Relaxed structures: Fm-3m Al(111) on P63/mmc TaS2(0001)

4 cells of Al(111) on 3 of TaS2(0001), with [1-10] along [1-100]; the film is strained by +2.3% and +2.3% in the plane and −1.6% along its normal. The learned potential PET-MAD placed the film on the substrate, for up to three pairs of terminations. DFT then relaxed up to 6 Å on each side of the interface, with the rest of the substrate held and the rest of the film rigid, and the same atoms of each slab alone.

The interface (Al24S12Ta6), relaxed in r2SCAN+rVV10:
42
Lattice="0 5.7538 0 -4.9829 -2.8769 0 0 0 36" pbc="T T F"
S -1.666 -0.953 6.578
S -3.327 1.924 6.578
S -0.005 1.924 6.578
Ta -3.325 0.008 8.138
Ta -0.003 0.008 8.138
Ta -1.664 2.885 8.138
S -1.662 -0.948 9.683
S -3.323 1.929 9.683
S -0.001 1.929 9.683
S -1.657 0.986 12.621
S -3.297 3.831 12.621
S -0.012 3.826 12.62
Ta -4.979 -2.874 14.125
Ta -3.315 0.004 14.134
Ta -1.658 2.884 14.19
S -3.373 -1.888 15.728
S -1.653 0.907 15.725
S -4.931 0.998 15.725
Al -4.093 -1.485 18.078
Al -1.648 0.11 18.074
Al -4.25 1.418 18.072
Al -1.678 2.896 18.265
Al -3.321 0.026 20.416
Al -0.841 1.448 20.449
Al -3.343 2.913 20.447
Al -0.818 4.337 20.45
Al -4.978 -2.839 22.73
Al -2.487 -1.401 22.73
Al -4.978 0.038 22.73
Al -2.487 1.476 22.73
Al -4.148 -1.401 24.989
Al -1.656 0.038 24.989
Al -4.148 1.476 24.989
Al -1.656 2.915 24.989
Al -3.316 0.037 27.244
Al -0.825 1.475 27.244
Al -3.316 2.914 27.244
Al -0.825 4.352 27.244
Al -4.981 -2.835 29.531
Al -2.49 -1.396 29.531
Al -4.981 0.042 29.531
Al -2.49 1.48 29.531

The strained slab of Fm-3m Al(111) alone (Al24), relaxed in r2SCAN+rVV10:
24
Lattice="0 5.7538 0 -4.9829 -2.8769 0 0 0 25.6" pbc="T T F"
Al -4.154 -1.407 7.092
Al -1.662 0.031 7.092
Al -4.154 1.47 7.092
Al -1.662 2.908 7.092
Al -3.328 0.025 9.387
Al -0.836 1.464 9.387
Al -3.328 2.902 9.387
Al -0.836 4.34 9.387
Al -2.499 -1.412 11.67
Al -0.007 0.026 11.67
Al -2.499 1.465 11.67
Al -0.007 2.903 11.67
Al -4.16 -1.412 13.929
Al -1.668 0.026 13.929
Al -4.16 1.465 13.929
Al -1.668 2.903 13.929
Al -3.328 0.025 16.184
Al -0.837 1.464 16.184
Al -3.328 2.902 16.184
Al -0.837 4.341 16.184
Al -2.502 -1.408 18.471
Al -0.011 0.03 18.471
Al -2.502 1.469 18.471
Al -0.011 2.907 18.471
